Relaxed crystal structures

YCuTeSe (P3m1), relaxed in r2SCAN:
{"group": "P3m1", "cell": {"a": 4.159, "c": 6.761}, "sites": [["Y", "1a", 0, 0, 0], ["Se", "1b", "1/3", "2/3", 0.2508], ["Te", "1c", "2/3", "1/3", 0.7337], ["Cu", "1c", "2/3", "1/3", 0.3515]]}

LiY2CuTe4 (R3m), relaxed in r2SCAN:
{"group": "R3m", "cell": {"a": 4.349, "c": 41.984}, "sites": [["Y", "3a", 0, 0, 0], ["Y", "3a", 0, 0, 0.164], ["Cu", "3a", 0, 0, 0.395], ["Li", "3a", 0, 0, 0.5782], ["Te", "3a", 0, 0, 0.7113], ["Te", "3a", 0, 0, 0.4565], ["Te", "3a", 0, 0, 0.8745], ["Te", "3a", 0, 0, 0.2917]]}

YCuTe2 (P-3m1), relaxed in r2SCAN:
{"group": "P-3m1", "cell": {"a": 4.352, "c": 13.756}, "sites": [["Y", "1a", 0, 0, 0], ["Y", "1b", 0, 0, 0.5], ["Te", "2d", "1/3", "2/3", 0.1335], ["Cu", "2d", "2/3", "1/3", 0.1884], ["Te", "2d", "2/3", "1/3", 0.3734]]}

YCuTe2 (R3m), relaxed in r2SCAN:
{"group": "R3m", "cell": {"a": 4.326, "c": 21.505}, "sites": [["Y", "3a", 0, 0, 0], ["Cu", "3a", 0, 0, 0.1354], ["Te", "3a", 0, 0, 0.2552], ["Te", "3a", 0, 0, 0.7603]]}

YCuTe2 (P63mc), relaxed in r2SCAN:
{"group": "P6_3mc", "cell": {"a": 4.344, "c": 13.841}, "sites": [["Y", "2b", "1/3", "2/3", 0], ["Te", "2b", "1/3", "2/3", 0.6372], ["Cu", "2a", 0, 0, 0.1879], ["Te", "2a", 0, 0, 0.3768]]}
